Relaxed structures: Mg3Y3CuSi2

Films of Mg3Y3CuSi2 with (10-10) faces were cut to different thicknesses. Each has the bulk's composition, and bare surfaces. Indices refer to the conventional cell of the ordered crystal (P-62m). The in-plane lattice was held at the bulk's, and all atoms relaxed.

The (10-10) surface of Mg3Y3CuSi2 (P-62m), 6.2 Å film, relaxed in r2SCAN:
9
Lattice="7.19 0 0 0 4.2656 0 0 0 18.133" pbc="T T F"
Y 1.876 0 6.555
Si 0.109 2.133 7.048
Mg 4.571 2.133 7.464
Cu 3.538 0 9.066
Y 6.608 0 9.066
Mg 1.907 2.133 9.066
Mg 4.571 2.133 10.669
Si 0.109 2.133 11.085
Y 1.876 0 11.578

The (10-10) surface of Mg3Y3CuSi2 (P-62m), 6.2 Å film, relaxed in PBEsol:
9
Lattice="7.1379 0 0 0 4.2084 0 0 0 18.133" pbc="T T F"
Y 1.877 0 6.579
Si 0.109 2.104 7.062
Mg 4.529 2.104 7.465
Cu 3.515 0 9.066
Y 6.549 0 9.066
Mg 1.888 2.104 9.066
Mg 4.529 2.104 10.668
Si 0.109 2.104 11.071
Y 1.877 0 11.554

The (10-10) surface of Mg3Y3CuSi2 (P-62m), 12.4 Å film, relaxed in r2SCAN:
18
Lattice="7.19 0 0 0 4.2656 0 0 0 24.3146" pbc="T T F"
Y 1.845 0 6.542
Si 0.074 2.133 7.057
Mg 4.52 2.133 7.39
Cu 3.568 0 8.985
Y 6.584 0 9.024
Mg 1.886 2.133 9.034
Mg 4.505 2.133 10.525
Si 0.031 2.133 11.153
Y 2.152 0 11.611
Y 5.747 0 12.704
Si 3.626 2.133 13.161
Mg 0.91 2.133 13.789
Y 2.989 0 15.291
Cu 7.163 0 15.33
Mg 5.481 2.133 15.28
Mg 0.925 2.133 16.925
Si 3.669 2.133 17.258
Y 5.44 0 17.773

The (10-10) surface of Mg3Y3CuSi2 (P-62m), 12.4 Å film, relaxed in PBEsol:
18
Lattice="7.1379 0 0 0 4.2084 0 0 0 24.3146" pbc="T T F"
Y 1.845 0 6.59
Si 0.079 2.104 7.093
Mg 4.489 2.104 7.418
Cu 3.543 0 9.011
Y 6.532 0 9.054
Mg 1.865 2.104 9.072
Mg 4.468 2.104 10.539
Si 0.028 2.104 11.156
Y 2.132 0 11.619
Y 5.701 0 12.696
Si 3.597 2.104 13.158
Mg 0.899 2.104 13.775
Mg 5.434 2.104 15.243
Y 2.963 0 15.261
Cu 7.112 0 15.304
Mg 0.92 2.104 16.897
Si 3.648 2.104 17.222
Y 5.414 0 17.724

The (10-10) surface of Mg3Y3CuSi2 (P-62m), 18.5 Å film, relaxed in r2SCAN:
27
Lattice="7.19 0 0 0 4.2656 0 0 0 30.4961" pbc="T T F"
Y 1.838 0 6.52
Si 0.06 2.133 7.034
Mg 4.499 2.133 7.358
Cu 3.554 0 8.974
Y 6.569 0 8.993
Mg 1.873 2.133 9.012
Mg 4.487 2.133 10.497
Si 0.017 2.133 11.122
Y 2.13 0 11.592
Y 5.729 0 12.659
Si 3.625 2.133 13.167
Mg 0.903 2.133 13.736
Cu 0.032 0 15.248
Y 3.017 0 15.248
Mg 5.475 2.133 15.248
Mg 0.903 2.133 16.76
Si 3.625 2.133 17.329
Y 5.729 0 17.837
Y 2.13 0 18.904
Si 0.017 2.133 19.374
Mg 4.487 2.133 19.999
Cu 3.554 0 21.522
Y 6.569 0 21.504
Mg 1.873 2.133 21.484
Mg 4.499 2.133 23.138
Si 0.06 2.133 23.462
Y 1.838 0 23.976

The (10-10) surface of Mg3Y3CuSi2 (P-62m), 18.5 Å film, relaxed in PBEsol:
27
Lattice="7.1379 0 0 0 4.2084 0 0 0 30.4961" pbc="T T F"
Y 1.837 0 6.591
Si 0.066 2.104 7.094
Mg 4.469 2.104 7.411
Cu 3.529 0 9.02
Y 6.518 0 9.047
Mg 1.853 2.104 9.072
Mg 4.453 2.104 10.535
Si 0.015 2.104 11.149
Y 2.114 0 11.623
Y 5.685 0 12.679
Si 3.597 2.104 13.182
Mg 0.896 2.104 13.744
Cu 0.03 0 15.248
Y 2.993 0 15.248
Mg 5.43 2.104 15.248
Mg 0.896 2.104 16.752
Si 3.597 2.104 17.314
Y 5.685 0 17.817
Y 2.114 0 18.873
Si 0.015 2.104 19.347
Mg 4.453 2.104 19.961
Y 6.518 0 21.449
Mg 1.853 2.104 21.424
Cu 3.529 0 21.476
Mg 4.469 2.104 23.085
Si 0.066 2.104 23.402
Y 1.837 0 23.905
